Relaxed structures: La8Si5As

One point defect at a time was put into La8Si5As: La vacancy (site 1 of 2); La vacancy (site 2 of 2); Xe interstitial. The perfect cell has 28 atoms. Its lattice was held, and the atoms relaxed.

La8Si5As (I-4), relaxed in r2SCAN:
{"group": "I-4", "cell": {"a": 9.326, "c": 9.321}, "sites": [["As", "2c", 0, 0.5, 0.25], ["La", "8g", 0.0662, 0.316, 0.9399], ["La", "8g", 0.0683, 0.1827, 0.3087], ["Si", "2a", 0, 0, 0], ["Si", "8g", 0.1254, 0.2489, 0.6249]]}

La8Si5As (I-4), relaxed in PBEsol:
{"group": "I-4", "cell": {"a": 9.148, "c": 9.138}, "sites": [["As", "2c", 0, 0.5, 0.25], ["La", "8g", 0.0692, 0.3197, 0.9435], ["La", "8g", 0.071, 0.1802, 0.3053], ["Si", "2a", 0, 0, 0], ["Si", "8g", 0.1255, 0.2491, 0.6249]]}

A neutral La vacancy (site 1 of 2) in La8Si5As (I-4), 28-atom cell, relaxed in r2SCAN:
27
Lattice="0 0 -9.3208 0 9.3263 0 9.3263 0 0" pbc="T T T"
Si 0.007 0.055 -9.26
La 0.598 6.413 -8.889
La 8.679 2.993 -8.801
Si 2.298 3.451 -8.156
Si 6.941 5.868 -8.184
La 5.273 3.06 -7.558
As 4.706 0.129 -7.086
La 4.064 6.514 -7.146
La 1.727 0.61 -6.419
La 7.657 8.694 -6.416
Si 1.047 6.953 -5.967
Si 8.207 2.319 -5.873
La 7.636 5.248 -5.256
La 1.729 4.002 -5.231
Si 4.708 4.416 -4.669
La 5.143 1.345 -4.061
Si 2.191 1.282 -3.444
Si 7.238 8.158 -3.443
La 1.006 7.58 -3.027
La 8.597 1.718 -2.903
As 9.303 4.703 -2.361
La 6.205 5.465 -1.945
La 2.935 3.994 -1.756
Si 5.808 2.36 -1.201
Si 3.493 6.929 -0.918
La 2.94 0.591 -0.522
La 6.416 8.748 -0.526

A neutral La vacancy (site 1 of 2) in La8Si5As (I-4), 28-atom cell, relaxed in PBEsol:
27
Lattice="0 0 -9.1377 0 9.1478 0 9.1478 0 0" pbc="T T T"
Si 0.005 0.06 -9.108
La 0.6 6.268 -8.754
La 8.477 2.978 -8.67
Si 2.247 3.41 -8
Si 6.806 5.773 -8.032
La 5.19 3.035 -7.395
As 4.617 0.135 -6.941
La 3.979 6.383 -6.931
La 1.666 0.627 -6.325
La 7.539 8.52 -6.332
Si 1.03 6.813 -5.857
Si 8.028 2.279 -5.766
La 1.659 3.888 -5.113
La 7.526 5.179 -5.131
Si 4.622 4.299 -4.558
La 5.059 1.255 -4.001
Si 2.144 1.249 -3.372
Si 7.12 7.989 -3.377
La 1.038 7.441 -2.948
La 8.403 1.675 -2.825
As 9.117 4.612 -2.325
La 6.064 5.384 -1.941
La 2.896 3.886 -1.756
Si 5.688 2.322 -1.179
Si 3.443 6.789 -0.863
La 2.906 0.608 -0.47
La 6.259 8.566 -0.475

A neutral La vacancy (site 2 of 2) in La8Si5As (I-4), 28-atom cell, relaxed in r2SCAN:
27
Lattice="0 0 -9.3208 0 9.3263 0 9.3263 0 0" pbc="T T T"
La 8.743 2.786 -9.164
Si 0.048 9.175 -9.191
La 0.589 6.262 -8.746
Si 2.298 3.469 -8.133
Si 6.949 5.88 -8.148
La 4.005 6.343 -7.512
La 5.285 2.926 -7.417
As 4.658 9.286 -7.046
La 1.726 0.615 -6.471
La 7.595 8.707 -6.488
Si 8.165 2.362 -6.06
Si 1.152 6.987 -5.781
La 7.6 5.305 -5.23
La 1.591 3.917 -5.085
Si 4.65 4.627 -4.637
La 3.933 7.603 -4.085
La 5.654 1.753 -3.954
Si 6.859 8.03 -3.551
Si 2.57 1.184 -3.541
La 0.478 7.996 -2.912
As 0.042 4.897 -2.315
La 2.966 4.051 -1.758
La 6.397 5.332 -1.764
Si 3.554 6.984 -1.127
Si 5.703 2.4 -1.017
La 2.979 0.592 -0.582
La 6.389 8.744 -0.589

A neutral La vacancy (site 2 of 2) in La8Si5As (I-4), 28-atom cell, relaxed in PBEsol:
27
Lattice="0 0 -9.1377 0 9.1478 0 9.1478 0 0" pbc="T T T"
La 8.563 2.739 -9.057
Si 0.057 8.986 -9.012
La 0.599 6.099 -8.594
Si 2.253 3.39 -7.971
Si 6.812 5.752 -7.985
La 3.895 6.191 -7.326
La 5.196 2.892 -7.241
As 4.568 9.109 -6.87
La 1.67 0.62 -6.378
La 7.461 8.51 -6.392
Si 8.022 2.326 -5.976
Si 1.117 6.845 -5.67
La 7.478 5.236 -5.09
La 1.521 3.815 -4.949
Si 4.554 4.543 -4.53
La 3.831 7.482 -4.028
La 5.592 1.701 -3.904
Si 2.534 1.175 -3.469
Si 6.725 7.887 -3.476
La 0.49 7.883 -2.837
As 0.043 4.816 -2.29
La 2.937 3.953 -1.751
La 6.246 5.267 -1.746
Si 3.464 6.851 -1.1
Si 5.596 2.357 -0.996
La 2.966 0.596 -0.533
La 6.232 8.548 -0.536

A neutral Xe interstitial in La8Si5As (I-4), 28-atom cell, relaxed in r2SCAN:
29
Lattice="0 0 -9.3208 0 9.3263 0 9.3263 0 0" pbc="T T T"
Si 0.028 9.17 -9.308
La 0.694 6.173 -9.11
La 8.682 2.885 -8.561
Si 2.333 3.484 -8.184
Si 7.145 5.662 -8.122
La 4.229 6.154 -7.65
La 5.337 2.795 -7.567
La 2.001 0.612 -7.049
As 4.811 9.116 -7.019
La 7.657 8.574 -6.503
Xe 1.28 6.767 -5.921
Si 8.046 2.298 -5.613
La 1.692 3.575 -5.18
La 7.467 5.18 -5.107
Si 0.288 0.701 -4.815
Si 4.562 4.577 -4.73
La 5.283 1.623 -4.157
La 4.177 7.557 -4.112
Si 2.328 0.995 -3.653
Si 6.997 7.978 -3.504
La 0.557 7.774 -2.809
As 0.066 4.716 -2.493
La 8.616 1.8 -2.437
La 3.01 3.962 -1.872
La 6.403 5.239 -1.742
Si 5.73 2.27 -1.194
Si 3.588 6.856 -1.208
La 3.03 0.455 -0.743
La 6.374 8.624 -0.614

A neutral Xe interstitial in La8Si5As (I-4), 28-atom cell, relaxed in PBEsol:
29
Lattice="0 0 -9.1377 0 9.1478 0 9.1478 0 0" pbc="T T T"
Si 0.046 8.977 -9.094
La 0.689 6.007 -8.901
La 8.545 2.859 -8.435
Si 2.32 3.404 -8.019
Si 6.99 5.559 -7.984
La 4.111 6.025 -7.499
La 5.275 2.769 -7.396
As 4.68 8.961 -6.947
La 1.898 0.621 -6.797
La 7.493 8.365 -6.505
Xe 1.252 6.647 -5.795
Si 7.928 2.231 -5.543
La 1.641 3.537 -5.047
La 7.384 5.122 -5.007
Si 0.137 0.555 -4.611
Si 4.504 4.5 -4.637
La 5.194 1.561 -4.113
La 4.123 7.461 -4.099
Si 2.251 0.97 -3.577
Si 6.952 7.96 -3.493
La 0.648 7.552 -2.696
As 0.049 4.613 -2.435
La 8.429 1.768 -2.284
La 2.948 3.862 -1.863
La 6.258 5.159 -1.756
Si 5.58 2.239 -1.178
Si 3.515 6.742 -1.221
La 2.984 0.483 -0.645
La 6.242 8.428 -0.631
